Relaxed crystal structures

AcNi2Si2 (C2/c), relaxed in r2SCAN:
{"group": "C2/c", "cell": {"a": 5.81, "b": 11.797, "c": 5.616, "beta": 115.17}, "sites": [["Ac", "4e", 0, 0.1112, 0.25], ["Ni", "4e", 0, 0.5254, 0.25], ["Ni", "4e", 0, 0.7509, 0.25], ["Si", "8f", 0.1364, 0.3615, 0.119]]}

AcPd2Sn2 (Fddd), relaxed in r2SCAN:
{"group": "Fddd", "origin": 2, "cell": {"a": 6, "b": 11.514, "c": 14.21}, "sites": [["Ac", "8a", 0.125, 0.125, 0.125], ["Pd", "16g", 0.125, 0.125, 0.5246], ["Sn", "16f", 0.125, 0.4284, 0.125]]}

LaNi2Ge2 (C2/c), relaxed in r2SCAN:
{"group": "C2/c", "cell": {"a": 5.692, "b": 12.195, "c": 5.754, "beta": 117.19}, "sites": [["La", "4e", 0, 0.1213, 0.25], ["Ni", "4e", 0, 0.5239, 0.25], ["Ni", "4e", 0, 0.7361, 0.25], ["Ge", "8f", 0.1683, 0.369, 0.1309]]}

LaPd2Si2 (C2/c), relaxed in r2SCAN:
{"group": "C2/c", "cell": {"a": 5.91, "b": 12.617, "c": 5.774, "beta": 116.44}, "sites": [["La", "4e", 0, 0.1228, 0.25], ["Pd", "4e", 0, 0.5277, 0.25], ["Pd", "4e", 0, 0.7526, 0.25], ["Si", "8f", 0.1272, 0.3586, 0.1318]]}

LaNi2Si2 (C2/c), relaxed in r2SCAN:
{"group": "C2/c", "cell": {"a": 5.675, "b": 11.729, "c": 5.542, "beta": 115.8}, "sites": [["La", "4e", 0, 0.1142, 0.25], ["Ni", "4e", 0, 0.5254, 0.25], ["Ni", "4e", 0, 0.7485, 0.25], ["Si", "8f", 0.1404, 0.3621, 0.1242]]}

AcPd2Si2 (C2/c), relaxed in r2SCAN:
{"group": "C2/c", "cell": {"a": 6.017, "b": 12.621, "c": 5.834, "beta": 115.28}, "sites": [["Ac", "4e", 0, 0.1176, 0.25], ["Pd", "4e", 0, 0.528, 0.25], ["Pd", "4e", 0, 0.7548, 0.25], ["Si", "8f", 0.125, 0.3579, 0.1279]]}

AcNi2Sn2 (Fddd), relaxed in r2SCAN:
{"group": "Fddd", "origin": 2, "cell": {"a": 5.965, "b": 11.301, "c": 13.06}, "sites": [["Ac", "8a", 0.125, 0.125, 0.125], ["Ni", "16g", 0.125, 0.125, 0.5255], ["Sn", "16f", 0.125, 0.4332, 0.125]]}

AcNi2Ge2 (C2/c), relaxed in r2SCAN:
{"group": "C2/c", "cell": {"a": 5.894, "b": 12.134, "c": 5.849, "beta": 116.73}, "sites": [["Ac", "4e", 0, 0.1174, 0.25], ["Ni", "4e", 0, 0.5243, 0.25], ["Ni", "4e", 0, 0.7421, 0.25], ["Ge", "8f", 0.1557, 0.3667, 0.1219]]}

AcPd2Ge2 (C2/c), relaxed in r2SCAN:
{"group": "C2/c", "cell": {"a": 5.997, "b": 13.3, "c": 5.935, "beta": 115.62}, "sites": [["Ac", "4e", 0, 0.1237, 0.25], ["Pd", "4e", 0, 0.5271, 0.25], ["Pd", "4e", 0, 0.7428, 0.25], ["Ge", "8f", 0.1463, 0.363, 0.135]]}

AcPd2Ge2 (C2/c), relaxed in PBEsol:
{"group": "C2/c", "cell": {"a": 5.902, "b": 13.28, "c": 5.877, "beta": 115.74}, "sites": [["Ac", "4e", 0, 0.1234, 0.25], ["Pd", "4e", 0, 0.5264, 0.25], ["Pd", "4e", 0, 0.7401, 0.25], ["Ge", "8f", 0.1542, 0.3644, 0.1384]]}

AcPd2Ge2 (I4/mmm), relaxed in PBEsol:
{"group": "I4/mmm", "cell": {"a": 4.45, "c": 10.058}, "sites": [["Ac", "2a", 0, 0, 0], ["Pd", "4d", 0, 0.5, 0.25], ["Ge", "4e", 0, 0, 0.3721]]}
